Relaxed structures from a DFT study of C on Te's site in free-standing monolayer 2H-WTe2

They can include metastable forms and reference structures, such as a clean host or a free molecule. Learned potentials proposed many of the starting structures, and made any amorphous part.

A slab (CTe71W36, charge -2, net moment 2 μB), relaxed in r2SCAN+rVV10:
108
Lattice="21.2283 0 0 -10.6142 18.3843 0 0 0 20" pbc="T T F"
Te 0 2.044 7.979
Te 3.542 2.048 8.347
Te 17.686 2.048 8.347
Te 1.777 5.107 8.35
Te 7.081 2.038 8.398
Te 10.614 2.045 8.421
Te 14.147 2.038 8.398
Te -1.777 5.106 8.351
Te 5.312 5.109 8.388
Te 8.846 5.106 8.425
Te 12.382 5.106 8.426
Te 15.917 5.109 8.389
Te -3.537 8.177 8.396
Te 0 8.184 8.366
Te 3.537 8.177 8.396
Te 7.075 8.172 8.428
Te 10.614 8.17 8.425
Te 14.154 8.172 8.428
Te -5.307 11.232 8.418
Te -1.769 11.237 8.416
Te 1.769 11.237 8.416
Te 5.308 11.232 8.418
Te 8.842 11.235 8.428
Te 12.386 11.235 8.429
Te -7.066 14.293 8.395
Te -3.536 14.297 8.419
Te 0 14.297 8.406
Te 3.536 14.297 8.419
Te 7.067 14.293 8.395
Te 10.614 14.297 8.396
Te -8.85 17.356 8.356
Te -5.298 17.357 8.368
Te -1.767 17.361 8.416
Te 1.767 17.361 8.417
Te 5.298 17.356 8.367
Te 8.85 17.356 8.356
W 3.543 0.001 10.138
W 17.685 0.001 10.138
W 0 0.223 10.063
W -1.586 2.956 10.054
W 1.585 2.957 10.054
W 0 6.133 10.136
W 10.614 0.002 10.211
W 5.3 3.067 10.17
W 8.833 3.055 10.212
W 12.394 3.055 10.212
W 15.928 3.066 10.17
W 3.539 6.122 10.171
W 7.064 6.119 10.209
W 10.614 6.131 10.222
W 14.165 6.119 10.209
W 17.69 6.123 10.172
W -5.291 9.189 10.212
W -1.758 9.176 10.193
W 1.759 9.176 10.193
W 5.291 9.189 10.212
W 8.849 9.189 10.222
W 12.38 9.189 10.222
W -7.067 12.269 10.213
W -3.541 12.251 10.211
W 0 12.263 10.209
W 3.541 12.251 10.211
W 7.067 12.269 10.213
W 10.614 12.27 10.21
W -8.84 15.32 10.174
W -5.318 15.338 10.194
W -1.759 15.315 10.209
W 1.759 15.315 10.209
W 5.318 15.337 10.194
W 8.84 15.32 10.174
W -3.557 18.381 10.193
W 3.558 18.381 10.193
C 0 2.047 10.919
Te 3.416 2.056 11.897
Te 17.812 2.056 11.898
Te -1.719 4.995 11.896
Te 1.719 4.995 11.896
Te -8.914 17.459 11.898
Te 8.914 17.459 11.898
Te 7.037 2.038 11.99
Te 10.614 2.043 12.005
Te 14.19 2.038 11.991
Te 5.276 5.087 11.984
Te 8.834 5.1 12.006
Te 12.394 5.1 12.006
Te 15.952 5.087 11.984
Te -3.515 8.14 11.992
Te 0 8.125 11.981
Te 3.515 8.14 11.992
Te 7.064 8.163 12.004
Te 10.614 8.17 12.021
Te 14.165 8.164 12.004
Te -5.305 11.233 12.009
Te -1.766 11.219 11.994
Te 1.766 11.219 11.994
Te 5.305 11.233 12.009
Te 8.844 11.247 12.004
Te 12.385 11.248 12.004
Te -7.086 14.329 11.996
Te -3.549 14.308 11.992
Te 0 14.297 12.012
Te 3.549 14.308 11.992
Te 7.087 14.329 11.996
Te 10.614 14.337 11.981
Te -5.347 17.386 11.982
Te -1.783 17.367 11.994
Te 1.783 17.367 11.994
Te 5.347 17.386 11.982

A slab (CTe71W36, charge -2), relaxed in HSE06:
108
Lattice="21.1208 0 0 -10.5604 18.2912 0 0 0 20" pbc="T T F"
Te 0 2.034 7.973
Te 7.04 2.029 8.41
Te 10.56 2.032 8.419
Te 14.081 2.029 8.411
Te 3.514 2.051 8.374
Te 17.607 2.051 8.374
Te -1.775 5.067 8.374
Te 1.775 5.067 8.374
Te 5.294 5.089 8.384
Te 8.802 5.077 8.434
Te 12.319 5.077 8.434
Te 15.826 5.088 8.384
Te -3.518 8.13 8.41
Te 0 8.127 8.374
Te 3.518 8.13 8.411
Te 7.038 8.132 8.434
Te 10.56 8.128 8.426
Te 14.082 8.132 8.434
Te -5.28 11.177 8.419
Te -1.76 11.176 8.427
Te 1.76 11.176 8.427
Te 5.28 11.177 8.419
Te 8.796 11.176 8.435
Te 12.324 11.176 8.435
Te -7.038 14.227 8.409
Te -3.522 14.227 8.427
Te 0 14.226 8.413
Te 3.522 14.227 8.428
Te 7.038 14.227 8.41
Te 10.56 14.207 8.384
Te -8.823 17.268 8.377
Te -5.284 17.276 8.374
Te -1.762 17.275 8.426
Te 1.762 17.275 8.426
Te 5.284 17.276 8.375
Te 8.822 17.268 8.377
W 0 0.26 10.082
W -1.54 2.923 10.079
W 1.54 2.922 10.079
W 3.522 -0.001 10.152
W 10.56 0.009 10.217
W 17.599 -0.001 10.153
W 8.8 3.033 10.218
W 12.321 3.033 10.218
W 5.289 3.083 10.184
W 15.832 3.083 10.184
W 0 6.101 10.152
W 3.556 6.088 10.184
W 7.026 6.088 10.215
W 10.56 6.103 10.225
W 14.095 6.088 10.215
W 17.565 6.087 10.184
W -1.74 9.125 10.202
W 1.74 9.125 10.202
W 8.806 9.14 10.226
W 12.314 9.14 10.226
W -5.267 9.152 10.218
W 5.267 9.152 10.218
W -7.027 12.201 10.218
W -3.529 12.188 10.217
W 0 12.204 10.216
W 3.529 12.188 10.218
W 7.027 12.202 10.218
W 10.56 12.209 10.215
W -1.751 15.237 10.215
W 1.751 15.237 10.216
W 8.826 15.211 10.185
W 12.294 15.211 10.184
W -5.289 15.269 10.202
W 5.289 15.269 10.203
W -3.548 18.283 10.202
W 3.548 18.283 10.202
C 0 2.036 11.003
Te 3.402 2.059 11.906
Te 17.719 2.059 11.907
Te -1.724 4.966 11.906
Te 1.724 4.966 11.906
Te -8.884 17.36 11.905
Te 8.884 17.361 11.905
Te 7.003 2.029 11.995
Te 10.56 2.03 12.019
Te 14.118 2.029 11.995
Te 5.264 5.071 12.009
Te 8.792 5.073 12.007
Te 12.329 5.073 12.007
Te 15.857 5.071 12.009
Te -3.499 8.099 11.996
Te 0 8.075 11.997
Te 3.499 8.099 11.996
Te 7.03 8.125 12.008
Te 10.56 8.128 12.027
Te 14.091 8.125 12.008
Te -5.279 11.178 12.019
Te -1.757 11.161 11.998
Te 1.757 11.161 11.999
Te 5.279 11.178 12.02
Te 8.798 11.187 12.007
Te 12.323 11.187 12.007
Te -3.533 14.237 11.998
Te 0 14.226 12.019
Te 3.533 14.237 11.998
Te 10.561 14.242 12.01
Te -7.056 14.258 11.997
Te 7.056 14.258 11.998
Te -5.328 17.302 11.996
Te -1.776 17.28 11.998
Te 1.776 17.28 11.998
Te 5.328 17.302 11.997

A slab (CTe71W36), relaxed in HSE06:
108
Lattice="21.1208 0 0 -10.5604 18.2912 0 0 0 20" pbc="T T F"
Te 0 2.033 8.023
Te 3.541 2.028 8.299
Te 17.58 2.028 8.3
Te -1.766 5.102 8.3
Te 1.766 5.102 8.3
Te 5.285 5.084 8.344
Te 15.836 5.084 8.344
Te 0 8.157 8.324
Te 10.56 14.221 8.343
Te -8.786 17.26 8.299
Te -5.257 17.262 8.323
Te 5.256 17.262 8.323
Te 8.785 17.259 8.299
Te 7.052 2.029 8.359
Te 10.56 2.034 8.371
Te 14.069 2.029 8.359
Te 8.802 5.081 8.38
Te 12.318 5.081 8.38
Te -3.523 8.141 8.359
Te 3.523 8.141 8.359
Te 7.041 8.131 8.38
Te 10.56 8.129 8.38
Te 14.079 8.131 8.38
Te -5.282 11.177 8.371
Te -1.761 11.185 8.371
Te 1.761 11.185 8.371
Te 5.281 11.177 8.371
Te 8.799 11.176 8.379
Te 12.321 11.176 8.38
Te -7.031 14.218 8.358
Te -3.514 14.222 8.371
Te 0 14.227 8.366
Te 3.514 14.222 8.371
Te 7.031 14.218 8.358
Te -1.753 17.273 8.371
Te 1.753 17.273 8.371
W 0 0.131 10.012
W -1.646 2.983 10.013
W 1.647 2.983 10.013
W 5.263 3.046 10.126
W 15.858 3.046 10.127
W -3.509 6.084 10.127
W 0 6.11 10.095
W 3.509 6.084 10.126
W -8.807 15.259 10.125
W 8.807 15.259 10.125
W -7.029 18.285 10.094
W 7.029 18.285 10.094
W 10.56 0.007 10.169
W 8.799 3.043 10.169
W 12.322 3.043 10.169
W 7.027 6.089 10.165
W 10.56 6.1 10.178
W 14.094 6.09 10.165
W -5.275 9.147 10.169
W -1.748 9.138 10.151
W 1.748 9.138 10.151
W 5.274 9.147 10.169
W 8.803 9.144 10.177
W 12.318 9.144 10.178
W -7.036 12.198 10.169
W -3.526 12.191 10.169
W 0 12.201 10.167
W 3.526 12.191 10.168
W 7.036 12.198 10.168
W 10.56 12.209 10.164
W -1.755 15.24 10.167
W 1.754 15.24 10.167
W -5.281 15.257 10.15
W 5.281 15.257 10.15
W -3.533 18.285 10.151
W 3.533 18.285 10.151
C 0 2.032 10.724
Te 3.417 2.031 11.862
Te 7.007 2.03 11.943
Te 14.113 2.03 11.944
Te 17.704 2.031 11.862
Te -1.707 4.992 11.863
Te 1.707 4.992 11.863
Te 5.248 5.063 11.94
Te 15.872 5.063 11.941
Te -3.501 8.103 11.944
Te 0 8.099 11.941
Te 3.502 8.103 11.943
Te -7.055 14.256 11.943
Te 7.055 14.256 11.943
Te 10.56 14.263 11.94
Te -5.307 17.291 11.941
Te 5.307 17.29 11.941
Te -8.851 17.365 11.862
Te 8.851 17.365 11.862
Te 10.56 2.033 11.969
Te 8.79 5.077 11.964
Te 12.331 5.077 11.964
Te 7.031 8.123 11.964
Te 10.56 8.13 11.977
Te 14.09 8.123 11.964
Te -5.281 11.178 11.969
Te -1.759 11.167 11.955
Te 1.759 11.167 11.955
Te 5.281 11.178 11.969
Te 8.802 11.19 11.964
Te 12.319 11.19 11.964
Te -3.529 14.233 11.955
Te 0 14.227 11.969
Te 3.529 14.233 11.955
Te -1.77 17.28 11.955
Te 1.77 17.279 11.955

A slab (CTe71W36, charge -1, net moment 1 μB), relaxed in HSE06:
108
Lattice="21.1208 0 0 -10.5604 18.2912 0 0 0 20" pbc="T T F"
Te 0 2.033 7.998
Te 3.522 2.038 8.347
Te 17.599 2.038 8.348
Te -1.766 5.08 8.347
Te 1.766 5.08 8.348
Te -8.804 17.271 8.348
Te 8.804 17.271 8.348
Te 7.043 2.029 8.392
Te 10.56 2.033 8.405
Te 14.078 2.029 8.392
Te 5.286 5.084 8.374
Te 8.801 5.079 8.411
Te 12.32 5.079 8.411
Te 15.835 5.084 8.374
Te -3.518 8.134 8.392
Te 0 8.142 8.358
Te 3.518 8.134 8.391
Te 7.039 8.131 8.411
Te 10.56 8.13 8.412
Te 14.082 8.131 8.411
Te -5.281 11.178 8.405
Te -1.76 11.181 8.404
Te 1.76 11.181 8.404
Te 5.281 11.178 8.405
Te 8.798 11.179 8.411
Te 12.322 11.179 8.411
Te -7.036 14.226 8.391
Te -3.518 14.225 8.404
Te 0 14.227 8.4
Te 3.518 14.225 8.404
Te 7.036 14.226 8.392
Te 10.56 14.22 8.375
Te -5.27 17.269 8.358
Te -1.758 17.274 8.403
Te 1.758 17.274 8.404
Te 5.27 17.269 8.359
W 0 0.207 10.059
W -1.582 2.946 10.058
W 1.582 2.946 10.058
W 0 6.106 10.133
W -7.033 18.288 10.133
W 7.033 18.287 10.134
W 10.56 0.004 10.199
W 8.795 3.041 10.199
W 12.326 3.041 10.199
W 5.272 3.061 10.163
W 15.848 3.061 10.164
W 3.527 6.085 10.164
W 7.029 6.09 10.196
W 10.56 6.097 10.206
W 14.092 6.091 10.196
W 17.594 6.084 10.164
W -5.271 9.145 10.2
W -1.746 9.134 10.184
W 1.746 9.134 10.184
W 5.271 9.145 10.2
W 8.8 9.146 10.206
W 12.321 9.146 10.206
W -7.036 12.203 10.2
W -3.523 12.192 10.199
W 0 12.198 10.198
W 3.523 12.193 10.199
W 7.036 12.203 10.2
W 10.56 12.208 10.196
W -1.756 15.241 10.198
W 1.757 15.241 10.198
W 8.815 15.244 10.164
W 12.306 15.243 10.164
W -5.284 15.261 10.184
W 5.284 15.261 10.184
W -3.537 18.285 10.184
W 3.537 18.285 10.184
C 0 2.033 10.919
Te 3.406 2.044 11.895
Te 17.714 2.044 11.895
Te -1.713 4.977 11.895
Te 1.713 4.977 11.895
Te -8.867 17.369 11.895
Te 8.867 17.368 11.895
Te 7.005 2.03 11.977
Te 10.56 2.032 11.996
Te 14.116 2.03 11.978
Te 5.255 5.066 11.98
Te 8.79 5.076 11.993
Te 12.33 5.076 11.993
Te 15.866 5.067 11.98
Te -3.5 8.1 11.977
Te 0 8.089 11.976
Te 3.5 8.1 11.978
Te 7.03 8.124 11.993
Te 10.56 8.13 12.002
Te 14.09 8.124 11.993
Te -5.28 11.178 11.996
Te -1.758 11.165 11.986
Te 1.758 11.165 11.985
Te 5.28 11.178 11.996
Te 8.8 11.19 11.993
Te 12.32 11.19 11.993
Te -3.531 14.235 11.985
Te 0 14.227 11.997
Te 3.531 14.235 11.985
Te -7.055 14.259 11.978
Te 7.055 14.259 11.978
Te 10.56 14.256 11.98
Te -5.315 17.296 11.976
Te -1.772 17.28 11.986
Te 1.772 17.28 11.985
Te 5.315 17.296 11.976

A slab (CTe71W36), relaxed in rev-vdW-DF2:
108
Lattice="21.2486 0 0 -10.6243 18.4018 0 0 0 20" pbc="T T F"
Te 0 2.045 7.992
Te 3.558 2.042 8.299
Te 17.69 2.041 8.299
Te -1.775 5.128 8.298
Te 1.777 5.128 8.299
Te 5.317 5.114 8.34
Te 15.933 5.114 8.341
Te 0 8.204 8.317
Te 10.623 14.308 8.341
Te -8.843 17.367 8.299
Te -5.291 17.367 8.318
Te 5.29 17.367 8.317
Te 8.842 17.367 8.299
Te 7.094 2.041 8.352
Te 10.624 2.047 8.368
Te 14.155 2.041 8.351
Te 8.856 5.112 8.373
Te 12.394 5.112 8.375
Te -3.543 8.191 8.351
Te 3.544 8.19 8.351
Te 7.085 8.18 8.375
Te 10.625 8.179 8.378
Te 14.165 8.18 8.373
Te -5.315 11.245 8.367
Te 5.314 11.244 8.368
Te 8.852 11.244 8.373
Te 12.395 11.244 8.376
Te -1.772 11.252 8.362
Te 1.772 11.252 8.363
Te -7.075 14.305 8.351
Te -3.537 14.309 8.364
Te 0 14.313 8.36
Te 3.536 14.308 8.362
Te 7.073 14.305 8.353
Te -1.765 17.378 8.362
Te 1.765 17.377 8.363
W 0.001 0.151 10.031
W -1.64 2.991 10.03
W 1.64 2.992 10.031
W 5.297 3.063 10.141
W 15.951 3.062 10.141
W -3.53 6.123 10.14
W 0.001 6.147 10.109
W 3.53 6.123 10.141
W -8.857 15.35 10.141
W 8.856 15.351 10.141
W -7.072 18.395 10.109
W 7.071 18.396 10.109
W 10.623 0.004 10.181
W 8.85 3.063 10.183
W 12.401 3.061 10.183
W 7.072 6.126 10.179
W 10.623 6.134 10.192
W 14.178 6.128 10.179
W -5.306 9.2 10.182
W -1.76 9.194 10.164
W 1.76 9.193 10.164
W 5.304 9.199 10.183
W 8.855 9.203 10.192
W 12.397 9.199 10.192
W -7.081 12.277 10.183
W -3.545 12.265 10.181
W -0.001 12.272 10.178
W 3.545 12.267 10.181
W 7.081 12.273 10.183
W 10.621 12.282 10.18
W -5.315 15.348 10.164
W -1.767 15.334 10.178
W 1.767 15.332 10.178
W 5.311 15.348 10.164
W -3.553 18.396 10.164
W 3.554 18.397 10.164
C 0 2.045 10.777
Te 3.434 2.045 11.895
Te 17.814 2.044 11.894
Te -1.717 5.02 11.894
Te 1.717 5.019 11.894
Te -8.907 17.472 11.895
Te 8.906 17.473 11.894
Te 7.051 2.041 11.977
Te 10.624 2.044 11.999
Te 14.199 2.04 11.979
Te 5.28 5.093 11.973
Te 8.843 5.107 11.999
Te 12.406 5.106 11.997
Te 15.969 5.093 11.972
Te 0 8.148 11.973
Te -3.521 8.153 11.978
Te 3.521 8.152 11.979
Te 7.074 8.172 11.998
Te 10.625 8.179 12.008
Te 14.176 8.172 11.999
Te -5.312 11.246 11.999
Te -1.769 11.235 11.988
Te 1.769 11.235 11.987
Te 5.311 11.245 11.999
Te 8.854 11.258 12
Te 12.394 11.258 11.997
Te -7.096 14.343 11.979
Te -3.55 14.32 11.986
Te -0.001 14.313 11.998
Te 3.549 14.319 11.988
Te 7.094 14.343 11.978
Te 10.623 14.35 11.973
Te -5.339 17.395 11.973
Te -1.781 17.384 11.988
Te 1.78 17.383 11.987
Te 5.338 17.395 11.974

A slab (CTe71W36, charge -1, net moment 1 μB), relaxed in rev-vdW-DF2:
108
Lattice="21.2486 0 0 -10.6243 18.4018 0 0 0 20" pbc="T T F"
Te 0 2.045 7.969
Te 3.543 2.051 8.331
Te 17.705 2.05 8.331
Te -1.778 5.11 8.332
Te 1.778 5.111 8.331
Te 0 8.189 8.339
Te -8.858 17.372 8.333
Te -5.303 17.374 8.34
Te 5.303 17.374 8.341
Te 8.859 17.373 8.335
Te 7.087 2.04 8.377
Te 10.624 2.046 8.39
Te 14.162 2.04 8.378
Te 5.317 5.114 8.358
Te 8.854 5.109 8.399
Te 12.394 5.109 8.4
Te 15.931 5.114 8.359
Te -3.54 8.183 8.376
Te 3.54 8.184 8.376
Te 7.082 8.179 8.4
Te 10.624 8.178 8.398
Te 14.167 8.179 8.399
Te -5.313 11.244 8.389
Te -1.771 11.248 8.388
Te 1.771 11.248 8.388
Te 5.313 11.245 8.389
Te 8.852 11.246 8.4
Te 12.397 11.245 8.4
Te -7.077 14.31 8.375
Te -3.539 14.31 8.39
Te 0 14.312 8.381
Te 3.54 14.311 8.39
Te 7.077 14.31 8.376
Te 10.624 14.306 8.359
Te -1.768 17.378 8.389
Te 1.768 17.378 8.39
W 0.001 0.212 10.063
W -1.59 2.962 10.062
W 1.589 2.964 10.061
W 0 6.142 10.135
W -7.075 18.398 10.135
W 7.075 18.399 10.136
W 10.624 0.005 10.204
W 5.304 3.077 10.167
W 8.849 3.057 10.205
W 12.399 3.056 10.206
W 15.945 3.077 10.168
W 3.547 6.122 10.167
W 7.068 6.124 10.202
W 10.624 6.136 10.214
W 14.181 6.125 10.202
W 17.701 6.122 10.167
W -5.301 9.202 10.205
W -1.755 9.188 10.186
W 1.754 9.188 10.186
W 5.301 9.202 10.204
W 8.856 9.199 10.214
W 12.393 9.198 10.214
W -7.075 12.277 10.205
W -3.546 12.264 10.203
W 0 12.274 10.2
W 3.546 12.264 10.203
W 7.075 12.277 10.205
W 10.624 12.285 10.202
W -1.764 15.331 10.201
W 1.764 15.331 10.201
W 8.865 15.332 10.168
W 12.384 15.332 10.168
W -5.317 15.355 10.187
W 5.317 15.355 10.188
W -3.56 18.393 10.187
W 3.561 18.393 10.188
C 0 2.046 10.924
Te 3.424 2.056 11.915
Te 17.824 2.056 11.917
Te -1.722 5.006 11.915
Te 1.722 5.006 11.915
Te -8.921 17.472 11.915
Te 8.922 17.473 11.914
Te 7.046 2.039 12
Te 10.624 2.043 12.023
Te 14.202 2.039 12.001
Te 5.284 5.095 12.004
Te 8.842 5.105 12.017
Te 12.406 5.105 12.017
Te 15.964 5.095 12.005
Te -3.519 8.15 12
Te 0 8.136 11.998
Te 3.519 8.149 12
Te 7.072 8.172 12.016
Te 10.624 8.178 12.031
Te 14.177 8.172 12.017
Te -5.311 11.245 12.022
Te -1.768 11.232 12.007
Te 1.768 11.232 12.006
Te 5.311 11.245 12.022
Te 8.853 11.258 12.017
Te 12.396 11.258 12.016
Te -7.096 14.345 12.002
Te -3.552 14.32 12.006
Te 0 14.312 12.022
Te 3.552 14.321 12.007
Te 7.096 14.345 12.003
Te 10.625 14.344 12.005
Te -5.349 17.4 11.999
Te -1.783 17.383 12.007
Te 1.783 17.383 12.008
Te 5.349 17.4 12.001

A slab (CTe71W36, charge -2), relaxed in rev-vdW-DF2:
108
Lattice="21.2486 0 0 -10.6243 18.4018 0 0 0 20" pbc="T T F"
Te 0 2.045 7.955
Te 7.083 2.039 8.389
Te 10.624 2.044 8.405
Te 14.166 2.039 8.389
Te 3.536 2.063 8.352
Te 17.713 2.063 8.353
Te -1.785 5.097 8.355
Te 1.785 5.097 8.354
Te 5.323 5.117 8.371
Te 8.855 5.108 8.416
Te 12.394 5.108 8.416
Te 15.926 5.117 8.372
Te -3.538 8.181 8.39
Te 0 8.175 8.359
Te 3.538 8.181 8.39
Te 7.08 8.18 8.416
Te 10.624 8.178 8.413
Te 14.168 8.18 8.416
Te -5.312 11.245 8.405
Te -1.77 11.244 8.407
Te 1.77 11.244 8.406
Te 5.312 11.245 8.405
Te 8.85 11.246 8.416
Te 12.398 11.246 8.416
Te -7.079 14.314 8.389
Te -3.542 14.313 8.407
Te 0 14.311 8.397
Te 3.542 14.313 8.407
Te 7.079 14.313 8.389
Te 10.624 14.299 8.371
Te -8.875 17.372 8.354
Te -5.316 17.38 8.359
Te -1.772 17.378 8.406
Te 1.772 17.378 8.406
Te 5.316 17.381 8.359
Te 8.875 17.372 8.354
W 0 0.251 10.084
W -1.555 2.942 10.084
W 1.556 2.942 10.084
W 3.538 0.001 10.151
W 10.624 0.004 10.218
W 17.711 0.001 10.152
W 5.32 3.09 10.185
W 8.848 3.052 10.219
W 12.401 3.052 10.22
W 15.928 3.09 10.186
W 0 6.131 10.153
W 3.566 6.128 10.186
W 7.07 6.126 10.217
W 10.624 6.136 10.228
W 14.178 6.126 10.217
W 17.682 6.129 10.187
W -5.297 9.203 10.22
W -1.754 9.182 10.204
W 1.753 9.183 10.204
W 5.297 9.203 10.22
W 8.856 9.198 10.228
W 12.393 9.199 10.228
W -7.073 12.28 10.22
W -3.546 12.265 10.219
W 0 12.274 10.216
W 3.545 12.265 10.218
W 7.073 12.28 10.22
W 10.624 12.282 10.217
W -1.764 15.33 10.216
W 1.764 15.33 10.216
W 8.87 15.312 10.186
W 12.378 15.312 10.186
W -5.32 15.357 10.203
W 5.32 15.357 10.203
W -3.565 18.395 10.202
W 3.565 18.395 10.203
C 0 2.045 11.003
Te 3.422 2.069 11.929
Te 17.827 2.069 11.929
Te -1.733 4.995 11.929
Te 1.732 4.994 11.929
Te -8.936 17.469 11.928
Te 8.936 17.468 11.928
Te 7.046 2.039 12.019
Te 10.624 2.041 12.035
Te 14.203 2.039 12.019
Te 5.292 5.099 12.024
Te 8.844 5.103 12.03
Te 12.405 5.103 12.03
Te 15.956 5.099 12.025
Te -3.519 8.149 12.02
Te 0 8.123 12.014
Te 3.519 8.148 12.02
Te 7.071 8.173 12.03
Te 10.624 8.178 12.045
Te 14.177 8.173 12.03
Te -5.31 11.246 12.036
Te -1.767 11.229 12.021
Te 1.767 11.229 12.021
Te 5.31 11.246 12.036
Te 8.852 11.257 12.03
Te 12.397 11.257 12.03
Te -7.097 14.346 12.02
Te -3.554 14.323 12.02
Te 0 14.312 12.036
Te 3.554 14.323 12.02
Te 7.097 14.346 12.021
Te 10.624 14.334 12.025
Te -5.361 17.407 12.012
Te -1.786 17.384 12.02
Te 1.786 17.384 12.02
Te 5.361 17.407 12.012
